Relaxed surfaces of CsLa24O36 (C2/m)

Miller indices refer to the conventional cell with roughly a = 6.8 Å, b = 11.7 Å, c = 29.8 Å, beta = 94.3°. A slab's termination, or an adsorbate's site, needn't be the most stable one. Unless it was free, the lattice is the bulk crystal's, which may come from another functional.

A (001) slab (2 Cs, 48 La and 72 O atoms), relaxed in r2SCAN with the first 96 atoms held:
122
Lattice="6.7562 0 0 0 11.7021 0 0 0 46.0184" pbc="T T F"
O 0.055 0.095 13.721
O 3.268 1.95 13.721
O 0.055 3.806 13.721
O 3.433 5.946 13.721
O 6.647 7.801 13.721
O 3.433 9.657 13.721
La 4.504 0 15.236
La 4.504 3.9 15.236
La 1.126 5.851 15.236
La 1.126 9.751 15.236
La 1.126 1.95 15.253
La 4.504 7.801 15.253
O 5.601 1.95 15.916
O 2.267 3.926 15.916
O 5.645 5.825 15.916
O 2.223 7.801 15.916
O 5.645 9.777 15.916
O 2.266 11.677 15.916
O 4.504 0 17.709
O 1.126 1.95 17.717
O 4.504 3.9 17.709
O 1.126 5.851 17.709
O 4.504 7.801 17.717
O 1.126 9.752 17.709
La 5.625 1.95 18.386
La 2.255 3.905 18.386
La 5.633 5.846 18.386
La 2.247 7.801 18.386
La 5.633 9.756 18.386
La 2.255 11.697 18.386
O 3.383 1.951 19.912
O 6.754 3.905 19.912
O 3.375 5.846 19.912
O 0.005 7.802 19.912
O 3.376 9.756 19.912
O 6.753 11.697 19.912
La 4.504 0 21.439
La 1.126 1.951 21.436
La 4.504 3.901 21.439
La 1.126 5.851 21.439
La 4.504 7.802 21.436
La 1.126 9.752 21.439
O 2.251 0.001 22.112
O 5.632 1.95 22.112
O 2.251 3.899 22.113
O 5.629 5.852 22.112
O 2.254 7.801 22.112
O 5.629 9.75 22.113
O 1.127 1.952 23.905
O 4.503 3.901 23.906
O 1.127 5.85 23.906
O 4.505 7.803 23.905
O 1.125 9.752 23.906
O 4.505 11.701 23.906
La 2.252 0 24.58
La 5.631 1.95 24.58
La 2.252 3.9 24.582
La 5.63 5.852 24.58
La 2.253 7.801 24.58
La 5.63 9.751 24.582
O 0.003 0.005 26.107
O 3.38 1.946 26.106
O 6.751 3.9 26.106
O 3.381 5.856 26.107
O 0.002 7.797 26.106
O 3.373 9.751 26.106
La 4.502 0.005 27.632
La 1.123 1.946 27.633
La 4.51 3.901 27.632
La 1.123 5.856 27.632
La 4.501 7.797 27.633
La 1.132 9.752 27.632
O 2.252 0 28.31
O 5.63 1.951 28.31
O 2.252 3.901 28.301
O 5.63 5.851 28.31
O 2.252 7.802 28.31
O 5.63 9.752 28.301
O 4.49 0.026 30.102
O 1.112 1.925 30.102
O 4.533 3.901 30.102
O 1.112 5.877 30.102
O 4.49 7.776 30.102
O 1.155 9.752 30.102
La 2.252 0 30.783
La 5.63 1.951 30.783
La 2.252 3.901 30.766
La 5.63 5.851 30.783
La 2.252 7.802 30.783
La 5.63 9.752 30.766
O 3.323 2.045 32.297
O 0.11 3.901 32.297
O 3.323 5.756 32.298
O 6.702 7.896 32.297
O 3.488 9.752 32.297
O 6.701 11.607 32.298
Cs 4.547 7.804 8.312
O 4.507 7.801 11.339
O 1.127 1.95 11.459
O 4.511 3.906 11.622
O 4.511 11.696 11.622
O 1.119 5.846 11.671
O 1.118 9.757 11.671
La 2.237 0.035 12.184
La 5.672 1.95 12.182
La 2.237 3.866 12.185
La 5.613 5.873 12.205
La 2.27 7.801 12.177
La 5.613 9.73 12.206
La 1.143 1.972 33.813
La 4.486 3.901 33.842
La 1.143 5.829 33.813
La 4.519 7.836 33.834
La 1.084 9.752 33.836
La 4.52 11.667 33.834
O 5.638 1.945 34.348
O 5.638 5.856 34.347
O 2.245 0.006 34.397
O 2.245 7.796 34.397
O 5.629 9.752 34.559
O 2.249 3.901 34.679
Cs 2.209 3.898 37.707

A (133) slab (4 Cs, 96 La and 144 O atoms), relaxed in r2SCAN with the first 123 atoms held:
244
Lattice="11.7021 0 0 3.9165 31.7022 0 0 0 31.4946" pbc="T T F"
O 1.95 12.319 12.625
Cs 13.66 18.249 12.589
O 5.946 12.261 12.779
O 9.657 12.26 12.778
O 3.917 28.345 12.814
O 11.718 28.345 12.813
O 7.817 28.353 12.817
La 7.817 22.4 12.932
La 3.89 22.383 12.976
La 11.744 22.384 12.976
La 1.95 7.122 13.172
La 5.846 7.119 13.18
La 9.756 7.119 13.18
La 7.801 10.449 13.236
La 3.9 10.465 13.243
La 11.702 10.465 13.242
O 1.952 1.16 13.325
O 5.85 1.159 13.324
O 9.752 1.16 13.322
O 3.905 5.294 13.686
O 7.802 5.292 13.693
O 11.697 5.295 13.686
O 13.668 21.21 13.718
O 5.867 21.504 13.83
O 9.768 21.504 13.83
O 1.95 9.439 14.026
La 3.9 0.128 14.136
La 7.801 0.13 14.138
La 11.703 0.13 14.137
O 5.825 9.423 14.067
O 9.777 9.424 14.067
La 1.951 3.469 14.2
La 5.851 3.466 14.199
La 9.752 3.467 14.199
O 3.942 25.876 14.269
O 7.817 25.86 14.31
O 11.693 25.875 14.269
O 3.9 13.794 14.506
O 11.702 13.794 14.506
O 7.802 14.089 14.619
O 13.668 30.007 14.643
O 5.862 30.005 14.65
O 9.773 30.004 14.651
O 3.899 2.437 15.012
O 7.801 2.437 15.014
O 11.703 2.437 15.012
La 5.867 24.834 15.094
La 9.768 24.834 15.094
La 13.668 24.85 15.1
La 3.921 28.18 15.157
La 7.817 28.177 15.164
La 11.713 28.18 15.157
La 1.95 12.899 15.404
La 5.877 12.916 15.361
La 9.725 12.915 15.361
O 1.95 6.946 15.52
O 5.851 6.954 15.523
O 9.752 6.954 15.523
O 3.822 23.038 15.558
O 11.813 23.038 15.558
Cs 7.809 17.05 15.747
O 7.817 22.98 15.712
O 7.801 11.12 15.783
O 3.806 11.062 15.936
O 11.797 11.062 15.937
O 5.867 27.146 15.972
O 9.768 27.146 15.972
O 13.668 27.154 15.975
La 5.893 21.185 16.134
La 9.741 21.184 16.134
La 13.668 21.201 16.091
La 3.905 5.92 16.338
La 7.801 5.923 16.33
La 11.697 5.92 16.338
La 1.95 9.25 16.395
La 5.851 9.266 16.4
La 9.751 9.266 16.401
O 3.915 31.663 16.482
O 7.817 31.663 16.48
O 11.719 31.663 16.483
O 5.846 4.096 16.844
O 9.756 4.095 16.844
O 1.951 4.093 16.851
O 7.817 20.011 16.876
O 3.917 20.305 16.988
O 11.718 20.306 16.988
O 3.926 8.225 17.225
O 7.801 8.24 17.184
O 11.677 8.224 17.225
La 5.867 30.633 17.296
La 9.768 30.634 17.295
La 13.668 30.631 17.294
La 3.901 2.268 17.357
La 7.802 2.27 17.358
La 11.702 2.268 17.358
O 5.842 24.676 17.427
O 9.793 24.677 17.428
O 13.669 24.661 17.468
O 5.851 12.596 17.665
O 9.751 12.596 17.665
O 1.951 12.89 17.777
O 3.922 28.805 17.809
O 7.817 28.808 17.801
O 11.713 28.806 17.808
O 1.95 1.238 18.172
O 5.852 1.238 18.17
O 9.75 1.238 18.17
La 3.917 23.635 18.252
La 11.718 23.635 18.252
La 7.817 23.651 18.258
La 5.862 26.981 18.315
La 9.772 26.981 18.315
La 13.668 26.978 18.323
La 3.874 11.716 18.519
La 11.729 11.717 18.519
La 7.801 11.7 18.562
O 7.801 5.747 18.678
O 3.9 5.755 18.681
O 11.702 5.755 18.681
O 5.962 21.839 18.716
O 9.673 21.839 18.716
Cs 1.958 15.851 18.906
O 13.668 21.781 18.87
O 4.026 16.346 8.837
O 7.693 16.345 8.804
O 11.738 16.253 8.834
Cs 5.906 18.838 8.855
O 9.753 9.413 9.233
La 5.869 15.131 9.2
La 2.018 15.399 9.242
O 1.95 9.394 9.28
O 5.857 9.392 9.251
La 9.727 15.477 9.284
O 7.803 13.28 9.842
O 3.848 13.316 9.851
O 11.737 13.271 9.925
La 3.896 8.363 10.025
La 7.821 8.355 10.012
La 11.696 8.375 10.02
La 1.939 11.629 10.14
La 5.872 11.564 10.126
La 9.752 11.624 10.106
O 3.9 2.435 10.232
O 7.801 2.437 10.232
O 11.701 2.441 10.231
O 1.964 6.365 10.698
O 5.841 6.358 10.695
O 9.744 6.379 10.683
O 3.929 10.591 10.938
O 7.81 10.566 10.905
O 11.672 10.576 10.94
La 1.949 1.405 10.995
La 5.851 1.403 10.994
La 9.751 1.401 10.995
La 3.902 4.664 11.06
La 7.798 4.664 11.062
La 11.702 4.664 11.06
O 13.669 27.117 11.204
O 5.866 27.162 11.18
O 9.763 27.155 11.183
O 5.857 15.106 11.491
O 9.75 15.2 11.552
O 1.975 15.358 11.576
O 3.914 31.098 11.647
O 7.815 31.097 11.644
O 11.726 31.095 11.646
O 1.947 3.637 11.886
O 5.853 3.633 11.885
O 9.752 3.641 11.883
La 3.944 26.145 11.925
La 11.676 26.128 11.933
La 7.805 26.097 11.956
La 5.873 29.392 12.014
La 9.762 29.384 12.013
La 13.665 29.377 12.017
La 3.888 14.117 12.207
La 7.811 14.094 12.233
La 11.729 14.149 12.198
O 3.9 8.176 12.334
O 7.801 8.157 12.329
O 11.702 8.166 12.334
O 6.009 24.133 12.624
O 9.76 24.111 12.605
O 13.662 23.942 12.707
O 1.95 10.175 18.773
O 5.957 10.016 18.884
O 9.645 10.016 18.885
O 3.916 25.94 19.162
O 11.719 25.94 19.162
O 7.818 25.958 19.168
La 3.897 19.941 19.292
La 11.73 19.942 19.292
La 7.814 19.97 19.268
La 1.95 4.695 19.479
La 5.858 4.692 19.483
La 9.745 4.693 19.483
La 7.801 7.986 19.543
La 3.929 7.938 19.576
La 11.674 7.938 19.576
O 5.869 30.469 19.606
O 9.765 30.469 19.606
O 13.668 30.473 19.603
O 3.895 3.032 19.837
O 7.802 3.032 19.84
O 11.707 3.034 19.835
O 13.663 18.726 19.874
O 5.863 18.885 19.906
O 9.764 18.885 19.907
O 5.852 6.944 20.316
O 9.75 6.945 20.316
O 1.95 6.975 20.298
La 3.916 29.413 20.433
La 7.817 29.41 20.43
La 11.719 29.411 20.433
La 1.952 0.969 20.508
La 5.85 0.965 20.509
La 9.752 0.967 20.508
O 3.947 23.52 20.548
O 11.688 23.52 20.547
O 7.818 23.541 20.581
O 5.858 27.766 20.797
O 9.777 27.765 20.797
O 13.667 27.776 20.783
La 13.669 22.455 21.333
O 3.917 31.662 21.267
O 7.818 31.657 21.268
O 11.717 31.661 21.268
La 5.883 22.458 21.362
La 9.752 22.458 21.362
La 3.926 25.701 21.481
La 7.818 25.707 21.495
La 11.709 25.701 21.481
O 3.887 20.816 21.575
O 7.819 20.845 21.581
O 11.751 20.816 21.575
La 5.854 18.649 22.219
La 9.759 18.65 22.22
O 13.669 24.702 22.21
La 13.658 18.722 22.257
O 5.87 24.684 22.254
O 9.765 24.684 22.254
O 3.882 17.764 22.612
O 11.732 17.766 22.614
O 7.807 17.803 22.707

A (20-3) slab (4 Cs, 96 La and 144 O atoms), relaxed in r2SCAN with the first 164 atoms held:
244
Lattice="11.7021 0 0 -5.851 30.6734 0 0 0 34.4772" pbc="T T F"
O 0 22.54 12.997
O 1.949 0.583 13.117
O 5.851 0.585 13.119
O 9.753 0.583 13.117
O 0 4.731 13.171
O 3.896 4.734 13.179
O 7.806 4.734 13.179
O 1.976 8.88 13.221
O 9.726 8.88 13.221
O -3.996 22.583 13.156
O 3.996 22.583 13.156
O -1.95 26.712 13.164
O 1.95 26.712 13.164
O 5.851 26.72 13.162
O 5.851 8.891 13.264
La -1.951 24.322 13.801
La 1.951 24.322 13.801
La 5.851 24.339 13.796
La 1.955 6.497 13.869
La 5.851 6.499 13.877
La 9.747 6.497 13.869
La 3.901 9.831 14.148
La 7.802 9.831 14.148
La -3.896 27.657 14.08
La 0 27.655 14.072
La 3.896 27.657 14.08
La 0 9.815 14.153
O -1.95 20.881 14.718
O 1.95 20.881 14.718
O -3.875 25.274 14.728
O 0 25.262 14.685
O 3.875 25.274 14.728
O 1.949 2.897 14.832
O 5.851 2.896 14.83
O 9.753 2.897 14.832
O 0 7.433 14.787
O 3.901 7.442 14.785
O 7.802 7.442 14.785
O -1.856 11.57 14.793
O 1.856 11.57 14.793
O 5.851 20.576 14.799
O -1.955 29.42 14.769
O 1.955 29.42 14.769
O 5.851 29.422 14.778
O 5.851 11.613 14.952
La 1.95 0.513 15.467
La 5.851 0.51 15.467
La 9.752 0.513 15.467
La 0 13.343 15.511
La 3.927 13.356 15.555
La 7.775 13.356 15.555
Cs 5.851 17.512 15.607
La 0 3.84 15.746
La 3.901 3.838 15.746
La 7.801 3.838 15.746
La -3.927 21.668 15.658
La 0 21.681 15.702
La 3.927 21.668 15.658
O 5.851 23.41 16.261
O 0 1.455 16.383
O 3.902 1.453 16.381
O 7.8 1.453 16.381
O 1.955 5.604 16.444
O 5.851 5.602 16.435
O 9.747 5.604 16.444
O 5.851 14.448 16.414
O -1.856 23.453 16.42
O 1.856 23.453 16.42
O -3.901 27.582 16.428
O 0 27.59 16.426
O 3.901 27.582 16.428
O 3.875 9.75 16.485
O 7.827 9.75 16.485
O 0 9.761 16.528
O -1.95 14.143 16.495
O 1.95 14.143 16.495
La 0 7.369 17.141
La 3.896 7.367 17.133
La 7.806 7.367 17.133
La -3.901 25.192 17.065
La 0 25.209 17.061
La 3.901 25.192 17.065
La -1.955 28.527 17.344
La 1.955 28.527 17.344
La 5.851 28.525 17.336
La -1.951 10.702 17.412
La 1.951 10.702 17.412
La 5.851 10.685 17.417
O 5.851 26.132 17.949
O 1.95 8.312 18.049
O 9.752 8.312 18.049
O -3.901 21.751 17.982
O 3.901 21.751 17.982
O -1.976 26.144 17.992
O 1.976 26.144 17.992
O -3.896 30.29 18.034
O 0 30.292 18.042
O 3.896 30.29 18.034
O 0 3.766 18.094
O 3.902 3.767 18.096
O 7.8 3.767 18.096
O 5.851 8.304 18.051
O 3.996 12.441 18.057
O 7.707 12.441 18.057
O 0 21.446 18.063
O 0 12.484 18.216
La 0 1.38 18.731
La 3.901 1.383 18.731
La 7.801 1.383 18.731
La -1.924 14.226 18.819
La 1.924 14.226 18.819
La 5.851 14.213 18.775
Cs 0 18.382 18.871
La -1.924 22.538 18.922
La 1.924 22.538 18.922
La 1.95 4.708 19.01
La 5.851 4.71 19.01
La 9.752 4.708 19.01
La 5.851 22.551 18.966
O 0 24.28 19.525
O 1.949 2.324 19.645
O 5.851 2.325 19.647
O 9.753 2.324 19.645
O 0 6.472 19.699
O 3.896 6.474 19.708
O 7.806 6.474 19.708
O -1.976 10.62 19.749
O 1.976 10.62 19.749
O 0 15.318 19.678
O -3.996 24.323 19.684
O 3.996 24.323 19.684
O -1.95 28.452 19.692
O 1.95 28.452 19.692
O 5.851 28.46 19.69
O 5.851 10.632 19.792
O 3.901 15.013 19.759
O 7.801 15.013 19.759
La -1.951 26.062 20.329
La 1.951 26.062 20.329
La 5.851 26.079 20.325
La 1.955 8.237 20.397
La 5.851 8.239 20.405
La 9.747 8.237 20.397
La -3.896 29.397 20.608
La 0 29.395 20.6
La 3.896 29.397 20.608
La 0 11.555 20.681
La 3.901 11.572 20.676
La 7.802 11.572 20.676
O 0 27.003 21.214
O 0 0.489 21.306
O 3.896 0.487 21.298
O 7.806 0.487 21.298
O 0 9.174 21.316
O 3.901 9.182 21.313
O 7.802 9.182 21.313
O -1.856 13.311 21.321
O 1.856 13.311 21.321
O -3.875 27.014 21.256
O 3.875 27.014 21.256
O 1.949 4.637 21.36
O 5.851 4.636 21.358
O 9.753 4.637 21.36
O 5.851 13.354 21.48
O 5.851 19.009 8.801
O -1.826 18.917 8.989
O 1.826 18.917 8.989
La 0 20.148 9.219
La 3.875 19.781 9.355
La 7.827 19.781 9.355
O -3.904 25.788 9.929
O 3.904 25.788 9.929
O 0 25.812 9.991
O -1.923 21.883 10.139
O 1.923 21.883 10.139
O 5.851 21.902 10.188
Cs 0 16.837 10.478
La -3.921 23.512 10.56
La 0 23.545 10.621
La 3.921 23.512 10.56
La -1.97 26.76 10.828
La 1.97 26.76 10.828
La 5.851 26.754 10.813
O 0 19.765 11.537
O -1.985 24.454 11.513
O 1.985 24.454 11.513
O 5.851 24.479 11.478
O 0 1.907 11.575
O 3.901 1.916 11.578
O 7.801 1.916 11.578
O 3.897 19.804 11.635
O 7.805 19.804 11.635
O -3.887 28.62 11.665
O 0 28.644 11.683
O 3.887 28.62 11.665
La -1.947 30.329 12.197
La 1.947 30.329 12.197
La 5.851 30.33 12.2
La 1.949 2.902 12.447
La 5.851 2.902 12.447
La 9.753 2.902 12.447
La -1.925 20.778 12.371
La 1.925 20.778 12.371
La 5.851 20.815 12.404
La 1.949 2.318 22.03
La 5.851 2.319 22.03
La 9.753 2.318 22.03
La 0 15.079 22.073
La 3.926 15.116 22.107
La 7.776 15.116 22.107
La 0 5.564 22.277
La 3.904 5.565 22.28
La 7.798 5.565 22.28
O 1.964 7.274 22.812
O 5.851 7.25 22.794
O 9.738 7.274 22.812
O -1.954 16.09 22.842
O 1.954 16.09 22.842
O 0 3.314 22.902
O 3.901 3.305 22.9
O 7.801 3.305 22.9
O 5.851 16.129 22.94
O 0 11.415 22.999
O 3.866 11.44 22.965
O 7.836 11.44 22.965
La 3.881 9.134 23.649
La 7.821 9.134 23.649
La 0 9.14 23.664
La 5.851 12.349 23.857
La -1.93 12.382 23.917
La 1.93 12.382 23.917
Cs 5.851 19.057 23.999
O 0 13.992 24.289
O 3.928 14.011 24.339
O 7.774 14.011 24.339
O 1.948 10.106 24.548
O 5.851 10.082 24.486
O 9.755 10.106 24.548
La -1.976 16.113 25.123
La 1.976 16.113 25.123
La 5.851 15.746 25.259
O 4.025 16.977 25.488
O 7.677 16.977 25.488
O 0 16.884 25.676

A (133) slab (4 Cs, 96 La and 144 O atoms), relaxed in r2SCAN with the first 104 atoms held:
244
Lattice="11.7021 0 0 3.9165 31.7022 0 0 0 30.4812" pbc="T T F"
O 1.95 12.319 12.625
Cs 13.66 18.249 12.589
O 5.946 12.261 12.779
O 9.657 12.26 12.778
O 3.917 28.345 12.814
O 11.718 28.345 12.813
O 7.817 28.353 12.817
La 7.817 22.4 12.932
La 3.89 22.383 12.976
La 11.744 22.384 12.976
La 1.95 7.122 13.172
La 5.846 7.119 13.18
La 9.756 7.119 13.18
La 7.801 10.449 13.236
La 3.9 10.465 13.243
La 11.702 10.465 13.242
O 1.952 1.16 13.325
O 5.85 1.159 13.324
O 9.752 1.16 13.322
O 3.905 5.294 13.686
O 7.802 5.292 13.693
O 11.697 5.295 13.686
O 13.668 21.21 13.718
O 5.867 21.504 13.83
O 9.768 21.504 13.83
O 1.95 9.439 14.026
La 3.9 0.128 14.136
La 7.801 0.13 14.138
La 11.703 0.13 14.137
O 5.825 9.423 14.067
O 9.777 9.424 14.067
La 1.951 3.469 14.2
La 5.851 3.466 14.199
La 9.752 3.467 14.199
O 3.942 25.876 14.269
O 7.817 25.86 14.31
O 11.693 25.875 14.269
O 3.9 13.794 14.506
O 11.702 13.794 14.506
O 7.802 14.089 14.619
O 13.668 30.007 14.643
O 5.862 30.005 14.65
O 9.773 30.004 14.651
O 3.899 2.437 15.012
O 7.801 2.437 15.014
O 11.703 2.437 15.012
La 5.867 24.834 15.094
La 9.768 24.834 15.094
La 13.668 24.85 15.1
La 3.921 28.18 15.157
La 7.817 28.177 15.164
La 11.713 28.18 15.157
La 1.95 12.899 15.404
La 5.877 12.916 15.361
La 9.725 12.915 15.361
O 1.95 6.946 15.52
O 5.851 6.954 15.523
O 9.752 6.954 15.523
O 3.822 23.038 15.558
O 11.813 23.038 15.558
Cs 7.809 17.05 15.747
O 7.817 22.98 15.712
O 7.801 11.12 15.783
O 3.806 11.062 15.936
O 11.797 11.062 15.937
O 5.867 27.146 15.972
O 9.768 27.146 15.972
O 13.668 27.154 15.975
La 5.893 21.185 16.134
La 9.741 21.184 16.134
La 13.668 21.201 16.091
La 3.905 5.92 16.338
La 7.801 5.923 16.33
La 11.697 5.92 16.338
La 1.95 9.25 16.395
La 5.851 9.266 16.4
La 9.751 9.266 16.401
O 3.915 31.663 16.482
O 7.817 31.663 16.48
O 11.719 31.663 16.483
O 5.846 4.096 16.844
O 9.756 4.095 16.844
O 1.951 4.093 16.851
O 7.817 20.011 16.876
O 3.917 20.305 16.988
O 11.718 20.306 16.988
O 3.926 8.225 17.225
O 7.801 8.24 17.184
O 11.677 8.224 17.225
La 5.867 30.633 17.296
La 9.768 30.634 17.295
La 13.668 30.631 17.294
La 3.901 2.268 17.357
La 7.802 2.27 17.358
La 11.702 2.268 17.358
O 5.842 24.676 17.427
O 9.793 24.677 17.428
O 13.669 24.661 17.468
O 5.851 12.596 17.665
O 9.751 12.596 17.665
O 1.951 12.89 17.777
O 3.922 28.805 17.809
O 7.817 28.808 17.801
O 11.713 28.806 17.808
O 11.598 16.359 8.978
O 3.821 16.418 9.091
O 7.618 16.571 9.105
O 5.859 9.419 9.246
O 9.752 9.436 9.235
O 1.952 9.401 9.295
La 5.733 15.368 9.318
La 13.535 15.405 9.302
La 9.58 15.541 9.363
O 3.907 13.326 9.888
O 11.811 13.312 9.908
O 7.819 13.37 9.856
O 3.874 24.675 9.908
O 7.853 24.657 9.913
O 11.73 24.673 9.879
La 3.91 8.353 10.038
La 7.812 8.358 10.024
La 11.694 8.363 10.035
La 1.951 11.615 10.134
La 5.86 11.594 10.097
La 9.746 11.615 10.086
Cs 6.444 19.329 10.134
La 9.804 23.403 10.066
La 13.657 23.381 10.07
La 5.848 23.467 10.071
O 3.901 2.461 10.231
O 7.802 2.466 10.229
O 11.701 2.463 10.23
O 1.953 6.415 10.702
O 5.84 6.429 10.691
O 9.752 6.443 10.685
O 7.719 21.908 10.755
O 4.015 21.958 10.774
O 11.737 22.033 10.779
O 3.942 10.601 10.944
O 7.813 10.603 10.903
O 11.666 10.605 10.942
La 1.949 1.367 11.003
La 5.851 1.371 11.001
La 9.751 1.373 11
La 3.899 4.637 11.048
La 7.799 4.639 11.048
La 11.705 4.637 11.047
O 5.871 27.29 11.102
O 9.769 27.308 11.101
O 13.664 27.298 11.116
O 5.803 15.212 11.61
O 9.707 15.228 11.625
O 3.922 31.217 11.635
O 7.815 31.215 11.635
O 11.715 31.217 11.635
O 13.597 15.365 11.653
La 3.918 26.166 11.746
La 7.826 26.156 11.739
La 11.708 26.168 11.729
O 1.948 3.651 11.895
O 5.853 3.655 11.893
O 9.75 3.66 11.891
La 5.868 29.37 12.003
La 9.768 29.38 12.007
La 13.667 29.374 12.009
La 3.838 14.12 12.201
La 7.761 14.086 12.228
La 11.675 14.109 12.196
O 7.801 8.185 12.343
O 11.702 8.195 12.35
O 5.881 24.107 12.344
O 9.761 24.081 12.328
O 3.9 8.194 12.351
O 13.674 24.013 12.395
O 1.95 1.221 18.229
O 5.852 1.225 18.231
O 9.75 1.223 18.231
La 3.909 23.588 18.237
La 7.817 23.629 18.241
La 11.726 23.588 18.236
La 5.858 26.957 18.307
La 9.776 26.957 18.307
La 13.669 26.95 18.316
La 7.801 11.54 18.398
La 3.872 11.587 18.376
La 11.731 11.589 18.376
O 7.801 5.749 18.645
O 3.908 5.742 18.658
O 11.695 5.743 18.658
O 1.949 10.098 18.727
O 5.91 9.963 18.837
O 9.692 9.962 18.837
O 5.916 21.991 18.926
O 9.719 21.991 18.927
O 5.86 18.597 19.045
O 9.775 18.597 19.044
O 13.669 21.997 18.989
O 13.668 18.489 19.19
La 3.925 19.612 19.157
La 7.817 19.616 19.162
La 11.71 19.613 19.157
O 3.916 25.907 19.188
O 7.817 25.926 19.181
O 11.719 25.908 19.188
Cs 1.966 15.694 19.423
La 1.95 4.682 19.465
La 5.856 4.671 19.47
La 9.747 4.671 19.47
La 7.801 7.934 19.55
La 3.93 7.916 19.571
La 11.673 7.916 19.571
O 5.867 30.459 19.625
O 9.767 30.458 19.624
O 13.669 30.457 19.624
O 3.895 3.04 19.849
O 7.802 3.045 19.849
O 11.707 3.04 19.848
O 5.856 6.916 20.318
O 9.746 6.916 20.318
O 1.95 6.952 20.287
La 3.918 29.433 20.417
La 7.816 29.433 20.412
La 11.717 29.432 20.416
La 1.951 0.977 20.53
La 5.85 0.97 20.533
La 9.753 0.97 20.532
O 3.927 23.497 20.638
O 11.708 23.497 20.638
O 7.817 23.529 20.652
O 5.865 27.728 20.819
O 9.771 27.728 20.819
O 13.668 27.725 20.817
La 5.875 22.632 21.314
La 9.76 22.632 21.313
La 13.668 22.615 21.314
O 3.917 31.654 21.279
O 7.817 31.653 21.278
O 11.718 31.653 21.28
La 3.916 25.818 21.48
La 7.817 25.83 21.483
La 11.718 25.818 21.479
O 5.867 24.773 22.202
O 9.767 24.773 22.201
O 13.669 24.765 22.188
